Relaxed surfaces of Ba3O10TaKHf2 (P4/mmm)

Miller indices refer to the conventional cell with roughly a = 4.1 Å, c = 30.2 Å. A slab's termination, or an adsorbate's site, needn't be the most stable one. Unless it was free, the lattice is the bulk crystal's, which may come from another functional.

A (001) slab (6 Ba, 4 Hf, 2 K, 20 O and 2 Ta atoms), relaxed in r2SCAN with the first 20 atoms held:
34
Lattice="4.1213 0 0 0 4.1213 0 0 0 43.4404" pbc="T T F"
O 2.061 0 13.978
O 0 2.061 13.978
Ta 0 0 14.126
O 0 0 15.962
K 2.061 2.061 16.109
O 2.061 2.061 18.716
Ba 0 0 18.816
O 2.061 0 20.805
O 0 2.061 20.805
Hf 2.061 2.061 20.784
Ba 0 0 22.938
O 2.061 2.061 22.922
O 2.061 0 25.024
O 0 2.061 25.024
Hf 2.061 2.061 25.021
Ba 0 0 27.128
O 2.061 2.061 27.128
O 2.061 0 29.233
O 0 2.061 29.233
Hf 2.061 2.061 29.235
K 2.061 2.061 7.897
O 0 0 8.048
Ta 0 0 9.874
O 2.061 0 10.022
O 0 2.061 10.022
O 0 0 12.006
Ba 2.061 2.061 12.008
Ba 0 0 31.313
O 2.061 2.061 31.333
O 2.061 0 33.456
O 0 2.061 33.456
Hf 2.061 2.061 33.481
Ba 0 0 35.428
O 2.061 2.061 35.529

A (100) slab (18 Ba, 12 Hf, 6 K, 60 O and 6 Ta atoms), relaxed in r2SCAN with the first 34 atoms held:
102
Lattice="4.1213 0 0 0 30.2473 0 0 0 26.1032" pbc="T T F"
Ba 2.061 0 12.021
O 0 1.973 12.021
K 2.061 4.105 12.021
O 2.061 6.711 12.021
O 0 8.801 12.021
Hf 2.061 8.78 12.021
O 2.061 10.917 12.021
O 0 13.019 12.021
Hf 2.061 13.017 12.021
O 2.061 15.124 12.021
O 0 17.228 12.021
Hf 2.061 17.231 12.021
O 2.061 19.33 12.021
O 0 21.447 12.021
Hf 2.061 21.468 12.021
O 2.061 23.536 12.021
K 2.061 26.143 12.021
O 0 28.274 12.021
O 0 0 14.082
O 2.061 1.973 14.082
Ta 0 2.121 14.082
O 0 3.957 14.082
Ba 0 6.811 14.082
O 2.061 8.801 14.082
Ba 0 10.934 14.082
O 2.061 13.019 14.082
Ba 0 15.124 14.082
O 2.061 17.228 14.082
Ba 0 19.314 14.082
O 2.061 21.447 14.082
Ba 0 23.436 14.082
O 0 26.29 14.082
Ta 0 28.126 14.082
O 2.061 28.274 14.082
O 0 8.839 7.826
O 0 13.04 7.847
O 0 17.207 7.847
O 0 21.408 7.826
K 2.061 4.181 7.928
O 2.061 10.952 7.947
Hf 2.061 13.018 7.945
O 2.061 15.124 7.933
Hf 2.061 17.23 7.945
O 2.061 19.295 7.947
K 2.061 26.066 7.928
Ba 2.061 0 8.041
O 0 1.88 8.021
Hf 2.061 8.794 7.971
Hf 2.061 21.453 7.971
O 0 28.368 8.021
O 2.061 6.789 8.164
O 2.061 23.458 8.164
Ba 0 6.763 9.835
Ba 0 10.926 9.807
Ba 0 15.124 9.792
Ba 0 19.321 9.807
Ba 0 23.485 9.835
Ta 0 2.128 9.883
O 0 3.99 9.941
O 2.061 8.905 9.946
O 2.061 13.037 9.923
O 2.061 17.211 9.923
O 2.061 21.342 9.946
O 0 26.258 9.941
Ta 0 28.12 9.883
O 2.061 1.96 9.994
O 2.061 28.288 9.994
O 0 0 10.053
Ba 2.061 0 16.041
O 0 1.945 16.143
O 0 28.303 16.143
K 2.061 4.09 16.185
O 0 8.819 16.213
Hf 2.061 8.802 16.199
O 2.061 10.916 16.245
O 0 13.02 16.213
Hf 2.061 13.026 16.2
O 2.061 15.124 16.227
O 0 17.228 16.213
Hf 2.061 17.221 16.2
O 2.061 19.331 16.245
O 0 21.428 16.213
Hf 2.061 21.446 16.199
K 2.061 26.157 16.185
O 2.061 6.711 16.284
O 2.061 23.537 16.284
O 2.061 1.883 18.039
Ta 0 1.994 18.031
Ta 0 28.253 18.031
O 2.061 28.365 18.039
Ba 0 6.913 18.119
Ba 0 11.001 18.141
Ba 0 15.124 18.145
Ba 0 19.246 18.141
Ba 0 23.334 18.119
O 2.061 8.74 18.282
O 2.061 13.01 18.261
O 2.061 17.237 18.261
O 2.061 21.508 18.282
O 0 0 18.444
O 0 3.77 18.428
O 0 26.477 18.428

A (101) slab (18 Ba, 12 Hf, 6 K, 60 O and 6 Ta atoms), relaxed in r2SCAN with the first 36 atoms held:
102
Lattice="4.1213 0 0 0 30.5267 0 0 0 28.0329" pbc="T T F"
O 2.061 11.787 11.966
O 0 27.181 11.984
Ba 0 13.872 12.25
Ba 2.061 29.136 12.25
O 0 0.564 12.516
O 2.061 15.957 12.534
K 2.061 2.676 12.804
Ba 0 18.024 12.816
O 2.061 20.138 13.104
O 2.061 5.259 13.156
O 0 7.329 13.438
Hf 2.061 7.308 13.435
Ba 0 22.108 13.372
O 2.061 9.426 13.724
O 0 24.936 13.757
O 0 11.509 14.008
Hf 2.061 11.506 14.007
Ta 0 26.756 14.005
O 2.061 26.903 14.025
O 2.061 13.594 14.292
O 0 28.858 14.292
O 2.061 0.286 14.558
Ta 0 0.433 14.578
O 0 15.679 14.576
Hf 2.061 15.682 14.576
O 0 2.252 14.826
O 2.061 17.762 14.86
O 0 19.859 15.145
Hf 2.061 19.88 15.148
Ba 0 5.08 15.211
O 2.061 21.929 15.427
O 2.061 7.051 15.48
Ba 0 9.164 15.768
K 2.061 24.512 15.779
O 2.061 11.231 16.049
O 0 26.624 16.067
O 0 27.827 8.08
Ba 0 14.675 8.342
Ba 2.061 29.557 8.291
O 2.061 16.5 8.396
O 0 0.99 8.524
K 2.061 3.175 8.78
Ba 0 18.71 8.801
O 2.061 20.641 8.953
O 0 7.936 9.248
O 2.061 5.804 9.363
Hf 2.061 7.761 9.415
Ba 0 22.806 9.465
O 0 12.262 9.644
O 2.061 10.031 9.663
O 0 25.356 9.787
Ta 0 27.244 9.829
Hf 2.061 11.931 10.014
O 2.061 14.16 9.995
O 2.061 27.428 10.012
O 0 29.377 10.314
Ta 0 0.948 10.398
O 0 16.234 10.448
O 2.061 0.797 10.489
Hf 2.061 16.283 10.454
O 0 2.81 10.715
O 2.061 18.323 10.703
O 0 20.392 11.028
Hf 2.061 20.464 10.993
Ba 0 5.48 11.094
O 2.061 22.504 11.216
O 2.061 7.734 11.37
Ba 0 9.575 11.693
K 2.061 25.222 11.651
Ba 2.061 28.603 16.159
Ba 0 13.15 16.474
O 0 30.473 16.604
O 2.061 15.415 16.652
K 2.061 2.158 16.918
Ba 0 17.4 17.023
O 2.061 4.647 17.224
O 2.061 19.485 17.201
O 0 6.696 17.524
Hf 2.061 6.808 17.593
Ba 0 21.473 17.631
O 2.061 8.822 17.774
O 2.061 26.488 17.877
Ta 0 26.489 18.024
O 0 10.842 18.052
Hf 2.061 10.987 18.314
O 2.061 13.075 18.354
O 2.061 30.126 18.477
Ta 0 30.303 18.483
Hf 2.061 15.101 18.6
O 0 15.142 18.701
O 0 28.237 18.776
O 2.061 17.209 18.913
O 0 24.87 18.867
O 0 1.445 19.115
Ba 0 4.687 19.2
Hf 2.061 19.259 19.165
O 2.061 21.343 19.234
O 0 19.3 19.301
O 2.061 6.277 19.581
Ba 0 8.786 19.903
O 2.061 10.252 20.118
K 2.061 23.716 20.098

A (101) slab (18 Ba, 12 Hf, 6 K, 60 O and 6 Ta atoms), relaxed in r2SCAN with the first 49 atoms held:
102
Lattice="4.1213 0 0 0 30.5267 0 0 0 29.7206" pbc="T T F"
Ba 0 22.665 12.2
O 0 7.885 12.266
Hf 2.061 7.865 12.263
O 2.061 9.982 12.551
O 0 25.493 12.585
O 0 12.065 12.835
Hf 2.061 12.063 12.835
Ta 0 27.312 12.833
O 2.061 27.459 12.853
O 2.061 14.151 13.119
O 0 29.414 13.119
O 2.061 0.842 13.386
Ta 0 0.989 13.406
O 0 16.236 13.403
Hf 2.061 16.238 13.404
O 0 2.808 13.653
O 2.061 18.319 13.687
Ba 0 5.636 14.039
O 0 20.416 13.973
Hf 2.061 20.436 13.976
O 2.061 7.607 14.307
O 2.061 22.486 14.255
Ba 0 9.721 14.595
K 2.061 25.069 14.607
O 2.061 11.787 14.877
O 0 27.181 14.895
Ba 0 13.872 15.161
Ba 2.061 29.136 15.161
O 0 0.564 15.427
O 2.061 15.957 15.445
K 2.061 2.676 15.715
Ba 0 18.024 15.727
O 2.061 20.138 16.015
O 2.061 5.259 16.067
O 0 7.329 16.349
Hf 2.061 7.308 16.346
Ba 0 22.108 16.283
O 2.061 9.426 16.635
O 0 24.936 16.669
O 0 11.509 16.919
Hf 2.061 11.506 16.918
Ta 0 26.756 16.916
O 2.061 26.903 16.936
O 2.061 13.594 17.203
O 0 28.858 17.203
O 2.061 0.286 17.469
Ta 0 0.433 17.489
O 0 15.679 17.487
Hf 2.061 15.682 17.487
O 2.061 6.528 8.218
Hf 2.061 8.518 8.249
O 0 8.551 8.159
O 2.061 10.629 8.512
O 0 12.697 8.72
Hf 2.061 12.658 8.803
O 2.061 14.74 9.073
O 0 16.809 9.271
Hf 2.061 16.816 9.368
Ba 0 6.251 9.644
O 2.061 18.858 9.663
O 0 20.965 9.835
Hf 2.061 21.006 9.982
O 2.061 8.328 10.231
Ba 0 10.321 10.392
O 2.061 22.934 10.506
K 2.061 25.557 10.593
O 2.061 12.392 10.766
Ba 0 14.473 10.919
O 0 27.796 10.994
Ba 2.061 29.638 11.204
O 2.061 16.515 11.327
O 0 1.059 11.512
Ba 0 18.616 11.484
K 2.061 3.118 11.741
O 2.061 20.591 11.922
O 2.061 5.799 12.093
O 2.061 17.752 17.861
O 0 2.219 17.97
Ba 0 5.229 17.959
O 0 19.827 18.118
Hf 2.061 19.853 18.113
O 2.061 6.93 18.412
O 2.061 21.911 18.454
Ba 0 9.267 18.573
K 2.061 24.479 18.678
O 2.061 11.189 18.968
O 0 26.628 18.95
Ba 0 13.337 19.132
Ba 2.061 28.527 19.073
O 2.061 15.384 19.543
O 0 30.36 19.505
Ba 0 17.389 19.717
O 2.061 19.637 20.181
K 2.061 1.89 20.326
Ba 0 21.456 20.284
Ta 0 26.226 20.816
O 2.061 26.338 20.76
O 0 24.412 20.969
O 2.061 29.904 21.316
Ta 0 29.995 21.396
O 0 28.006 21.696
O 0 1.077 22.161

A (201) slab (30 Ba, 20 Hf, 10 K, 100 O and 10 Ta atoms), relaxed in r2SCAN with the first 73 atoms held:
170
Lattice="4.1213 0 0 0 60.6348 0 0 0 27.3933" pbc="T T F"
Ba 2.061 30.037 11.549
O 0 60.355 11.549
O 2.061 1.688 11.683
Ta 0 1.836 11.693
O 0 32.006 11.683
O 0 3.668 11.818
K 2.061 34.132 11.828
Ba 0 6.516 12.012
O 2.061 36.733 12.005
O 2.061 8.5 12.147
O 0 38.817 12.147
Hf 2.061 38.797 12.146
Ba 0 10.628 12.292
O 2.061 40.929 12.291
O 2.061 12.709 12.434
O 0 43.026 12.434
Hf 2.061 43.024 12.434
Ba 0 14.809 12.577
O 2.061 45.126 12.577
O 2.061 16.908 12.72
O 0 47.225 12.72
Hf 2.061 47.228 12.72
Ba 0 18.989 12.862
O 2.061 49.323 12.863
O 2.061 21.117 13.006
O 0 51.434 13.006
Hf 2.061 51.455 13.008
Ba 0 23.102 13.142
O 2.061 53.519 13.148
O 0 25.949 13.336
K 2.061 56.12 13.326
Ta 0 27.781 13.46
O 2.061 27.929 13.471
O 0 58.246 13.471
O 0 29.897 13.605
Ba 2.061 60.215 13.605
O 0 1.548 13.739
O 2.061 31.866 13.739
Ta 0 32.014 13.749
K 2.061 3.675 13.884
O 0 33.845 13.874
O 2.061 6.276 14.061
Ba 0 36.693 14.068
Hf 2.061 8.339 14.201
O 0 8.36 14.203
O 2.061 38.677 14.203
O 2.061 10.472 14.347
Ba 0 40.805 14.348
O 0 12.569 14.49
Hf 2.061 12.566 14.489
O 2.061 42.886 14.49
O 2.061 14.668 14.633
Ba 0 44.986 14.633
O 0 16.768 14.776
Hf 2.061 16.771 14.776
O 2.061 47.085 14.776
O 2.061 18.865 14.919
Ba 0 49.166 14.917
O 0 20.977 15.062
Hf 2.061 20.998 15.064
O 2.061 51.294 15.062
O 2.061 23.061 15.204
Ba 0 53.279 15.198
K 2.061 25.662 15.382
O 0 56.126 15.392
O 0 27.789 15.526
Ta 0 57.958 15.516
O 2.061 58.106 15.526
Ba 2.061 29.757 15.661
O 0 60.075 15.661
O 2.061 1.408 15.795
Ta 0 1.556 15.805
O 0 31.726 15.795
O 2.061 8.916 7.942
Ba 0 7.159 7.994
Ba 0 11.057 8.24
O 2.061 13.031 8.269
Ba 0 15.115 8.524
O 2.061 17.229 8.552
Ba 0 19.225 8.81
O 2.061 21.505 8.831
Ba 0 23.345 9.133
O 0 26.324 9.122
O 0 30.139 9.363
O 2.061 28.211 9.518
O 0 33.959 9.531
Ta 0 28.109 9.556
O 0 58.586 9.594
O 2.061 6.685 9.651
O 2.061 32.041 9.749
Ba 2.061 60.304 9.706
O 0 1.831 9.757
Ta 0 32.173 9.8
K 2.061 3.598 9.877
O 0 8.755 10.013
Hf 2.061 8.717 10.069
Ba 0 37.109 10.085
O 2.061 38.819 10.058
O 2.061 10.812 10.165
O 0 12.912 10.309
Hf 2.061 12.896 10.334
O 2.061 14.988 10.447
Ba 0 41.222 10.356
O 2.061 43.059 10.374
O 0 17.089 10.597
Hf 2.061 17.068 10.605
Ba 0 45.381 10.637
O 2.061 19.176 10.709
O 2.061 47.269 10.665
O 0 21.267 10.895
Hf 2.061 21.281 10.886
Ba 0 49.554 10.934
O 2.061 51.507 10.946
O 2.061 23.369 11.002
K 2.061 25.969 11.237
Ba 0 53.654 11.307
O 0 56.208 11.421
Ta 0 58.083 11.399
O 0 28.063 11.452
O 2.061 58.3 11.521
O 0 3.45 15.898
O 2.061 36.593 15.918
Ba 0 6.053 16.22
Hf 2.061 38.574 16.179
O 2.061 40.702 16.25
O 2.061 8.344 16.275
O 0 38.612 16.322
Hf 2.061 42.766 16.458
Ba 0 10.278 16.557
O 2.061 12.469 16.584
O 0 42.759 16.564
O 2.061 44.847 16.56
Hf 2.061 46.959 16.744
O 0 46.908 16.847
O 2.061 49.001 16.842
Ba 0 14.48 16.851
O 2.061 16.636 16.872
Hf 2.061 51.188 17.038
O 2.061 53.159 17.001
Ba 0 18.661 17.11
O 2.061 20.746 17.136
O 0 51.072 17.163
K 2.061 55.895 17.343
Ba 0 22.775 17.443
O 2.061 27.706 17.403
O 0 58.053 17.441
Ta 0 27.698 17.464
K 2.061 34.666 17.503
Ba 2.061 59.919 17.559
O 0 1.259 17.691
O 2.061 31.422 17.697
Ta 0 31.591 17.692
K 2.061 3.27 17.933
O 2.061 6.084 17.902
O 0 29.537 18.024
Hf 2.061 8.021 18.227
O 0 26.056 18.284
O 0 8.134 18.387
O 2.061 10.257 18.416
O 0 33.181 18.47
Hf 2.061 12.255 18.554
O 0 12.35 18.652
O 2.061 14.428 18.72
Hf 2.061 16.458 18.844
O 0 16.515 18.933
O 2.061 18.587 19.003
Hf 2.061 20.652 19.112
O 2.061 22.728 19.052
O 0 20.696 19.233
K 2.061 25.149 19.712

A (112) slab (24 Ba, 16 Hf, 8 K, 80 O and 8 Ta atoms), relaxed in r2SCAN with the first 64 atoms held:
136
Lattice="5.8284 0 0 0 30.8037 0 0 0 29.639" pbc="T T F"
Hf 2.914 7.518 12.188
O 1.457 0.559 12.331
O 4.371 0.559 12.331
O 1.457 16.09 12.356
O 4.371 16.09 12.356
Ba 0 9.633 12.596
O 2.914 9.617 12.593
K 0 25.119 12.612
O 2.914 25.264 12.64
Hf 2.914 11.679 12.99
Ta 2.914 27.067 12.987
O 1.457 20.232 13.154
O 4.371 20.232 13.154
Ba 0 13.748 13.389
O 2.914 13.748 13.389
Ba 0 29.15 13.389
O 2.914 29.15 13.389
O 1.457 7.263 13.623
O 4.371 7.263 13.623
Ta 2.914 0.429 13.79
Hf 2.914 15.817 13.787
O 2.914 2.232 14.137
K 0 2.376 14.165
Ba 0 17.862 14.182
O 2.914 17.878 14.185
O 1.457 11.406 14.421
O 4.371 11.406 14.421
O 1.457 26.936 14.446
O 4.371 26.936 14.446
Hf 2.914 19.977 14.589
O 0 4.936 14.659
Ba 2.914 5.034 14.677
Hf 0 6.967 15.05
Ba 0 21.91 14.961
O 2.914 22.008 14.98
O 1.457 0.007 15.193
O 4.371 0.007 15.193
O 1.457 15.538 15.218
O 4.371 15.538 15.218
O 0 9.066 15.454
Ba 2.914 9.082 15.457
K 2.914 24.568 15.474
O 0 24.712 15.501
Ta 0 26.515 15.849
Hf 0 11.127 15.852
O 1.457 19.681 16.016
O 4.371 19.681 16.016
O 0 13.196 16.25
Ba 2.914 13.196 16.25
O 0 28.598 16.25
Ba 2.914 28.598 16.25
O 1.457 6.712 16.485
O 4.371 6.712 16.485
Hf 0 15.265 16.649
Ta 0 30.681 16.652
O 0 1.68 16.999
K 2.914 1.825 17.027
O 0 17.327 17.046
Ba 2.914 17.311 17.043
O 1.457 10.854 17.283
O 4.371 10.854 17.283
O 1.457 26.385 17.308
O 4.371 26.385 17.308
Hf 0 19.426 17.451
O 4.013 8.244 8.255
K 0.025 3.263 8.4
O 0.201 6.154 8.939
O 0.003 27.167 8.851
Ba 2.854 6.21 9.011
O 4.076 12.472 9.019
Hf 5.641 8.12 9.331
O 0.157 10.225 9.559
Ba 2.89 10.244 9.581
O 1.391 1.414 9.689
O 4.444 1.414 9.685
O 1.77 16.605 9.74
Hf 5.634 12.248 10.121
Ba 2.916 30.285 10.251
Ba 2.933 14.347 10.411
O 5.822 14.328 10.442
O 0.001 29.727 10.405
Ta 0 27.871 10.453
O 1.644 7.922 10.569
O 3.997 20.802 10.586
Ta 0.001 1.262 10.925
O 4.571 7.85 10.928
Hf 0.246 16.384 10.881
O 5.821 18.449 11.209
Ba 2.911 18.465 11.222
K 2.919 2.921 11.409
O 1.622 12.049 11.37
O 5.827 3.012 11.537
O 1.494 27.445 11.57
O 4.334 27.446 11.569
O 2.937 5.547 11.671
O 4.56 11.883 11.699
Hf 5.578 20.54 11.674
Ba 0.022 5.582 11.833
O 0.157 22.462 12.131
Ba 2.827 22.513 12.111
Ba 5.751 4.443 17.537
O 3.083 4.494 17.537
Ba 2.941 21.378 17.799
O 4.184 15.019 17.919
Hf 2.68 6.418 17.965
O 5.801 21.396 17.966
O 2.905 23.937 18.1
O 1.419 30.302 18.071
O 4.407 30.303 18.069
K 0.001 24.025 18.232
O 1.288 14.922 18.291
O 3.072 8.488 18.482
Ba 5.792 8.474 18.459
O 1.657 19.154 18.706
Ta 2.912 25.687 18.716
Hf 2.684 10.555 18.754
O 1.091 6.162 19.049
O 4.573 18.969 19.091
O 2.928 12.603 19.198
Ba 5.821 12.591 19.229
O 2.915 28.02 19.233
Ta 2.914 29.877 19.186
Ba 0 27.465 19.389
Hf 3.127 14.691 19.512
O 1.153 10.331 19.889
O 4.305 25.531 19.949
Ba 0.012 16.706 20.031
O 2.889 16.731 20.01
O 1.528 25.534 19.957
Hf 2.715 18.839 20.299
O 4.677 14.472 20.625
Ba 5.759 20.739 20.627
O 3.126 20.81 20.679
O 2.919 30.58 20.789
K 2.94 23.683 21.24
O 1.105 18.717 21.396

A (112) slab (24 Ba, 16 Hf, 8 K, 80 O and 8 Ta atoms), relaxed in r2SCAN with the first 64 atoms held:
136
Lattice="5.8284 0 0 0 30.8037 0 0 0 29.639" pbc="T T F"
Hf 2.914 7.518 12.188
O 1.457 0.559 12.331
O 4.371 0.559 12.331
O 1.457 16.09 12.356
O 4.371 16.09 12.356
Ba 0 9.633 12.596
O 2.914 9.617 12.593
K 0 25.119 12.612
O 2.914 25.264 12.64
Hf 2.914 11.679 12.99
Ta 2.914 27.067 12.987
O 1.457 20.232 13.154
O 4.371 20.232 13.154
Ba 0 13.748 13.389
O 2.914 13.748 13.389
Ba 0 29.15 13.389
O 2.914 29.15 13.389
O 1.457 7.263 13.623
O 4.371 7.263 13.623
Ta 2.914 0.429 13.79
Hf 2.914 15.817 13.787
O 2.914 2.232 14.137
K 0 2.376 14.165
Ba 0 17.862 14.182
O 2.914 17.878 14.185
O 1.457 11.406 14.421
O 4.371 11.406 14.421
O 1.457 26.936 14.446
O 4.371 26.936 14.446
Hf 2.914 19.977 14.589
O 0 4.936 14.659
Ba 2.914 5.034 14.677
Hf 0 6.967 15.05
Ba 0 21.91 14.961
O 2.914 22.008 14.98
O 1.457 0.007 15.193
O 4.371 0.007 15.193
O 1.457 15.538 15.218
O 4.371 15.538 15.218
O 0 9.066 15.454
Ba 2.914 9.082 15.457
K 2.914 24.568 15.474
O 0 24.712 15.501
Ta 0 26.515 15.849
Hf 0 11.127 15.852
O 1.457 19.681 16.016
O 4.371 19.681 16.016
O 0 13.196 16.25
Ba 2.914 13.196 16.25
O 0 28.598 16.25
Ba 2.914 28.598 16.25
O 1.457 6.712 16.485
O 4.371 6.712 16.485
Hf 0 15.265 16.649
Ta 0 30.681 16.652
O 0 1.68 16.999
K 2.914 1.825 17.027
O 0 17.327 17.046
Ba 2.914 17.311 17.043
O 1.457 10.854 17.283
O 4.371 10.854 17.283
O 1.457 26.385 17.308
O 4.371 26.385 17.308
Hf 0 19.426 17.451
O 3.98 8.3 8.274
Ba 2.835 6.216 8.905
O 0.252 6.297 8.945
O 4.064 12.499 9.025
O 4.2 28.076 9.098
Hf 5.624 8.182 9.329
K 2.972 25.762 9.309
O 0.53 26.373 9.403
O 0.176 10.281 9.545
Ba 2.871 10.263 9.6
O 4.343 1.058 9.698
O 1.769 16.63 9.744
Hf 5.628 12.267 10.118
Ta 5.627 27.811 10.197
Ba 2.929 14.351 10.418
O 5.822 14.351 10.432
O 0.281 29.779 10.377
Ba 2.872 29.771 10.457
O 1.627 7.951 10.623
O 3.987 20.837 10.584
O 4.574 7.849 10.941
Hf 0.244 16.385 10.881
Ta 5.624 0.961 10.979
O 0.208 2.744 11.163
Ba 2.907 18.458 11.231
O 5.81 18.463 11.201
K 2.885 2.928 11.286
O 1.61 12.073 11.386
O 2.935 5.513 11.686
Ba 0.04 5.579 11.673
O 4.553 11.893 11.696
Hf 5.57 20.538 11.666
O 4.5 27.425 11.716
O 1.581 27.577 11.665
O 0.177 22.462 12.107
Ba 2.814 22.479 12.196
Ba 5.739 4.478 17.453
O 3.105 4.496 17.566
O 4.186 15.001 17.917
O 5.803 21.431 17.949
O 1.586 30.323 17.922
Hf 2.674 6.42 17.974
Ba 2.955 21.396 17.956
O 4.495 30.17 17.975
O 1.289 14.901 18.283
Ba 5.785 8.482 18.444
K 5.794 24.021 18.354
O 3.075 8.471 18.492
O 3.12 24.204 18.476
O 1.665 19.155 18.686
Ta 2.708 25.987 18.661
Hf 2.68 10.553 18.756
O 4.566 18.94 19.042
O 1.082 6.132 19.051
O 2.921 12.579 19.206
Ba 5.82 12.588 19.224
Ba 5.785 27.979 19.181
O 3.194 27.97 19.263
Ta 2.712 29.938 19.442
Hf 3.125 14.674 19.51
O 1.147 10.307 19.885
O 1.426 25.887 19.941
O 2.888 16.686 20.004
Ba 5.824 16.695 20.017
O 3.443 0.574 20.234
K 0.056 1.185 20.323
Hf 2.7 18.791 20.294
O 1.284 29.674 20.541
O 4.676 14.444 20.621
O 3.174 20.688 20.645
Ba 5.744 20.748 20.727
O 1.076 18.676 21.376
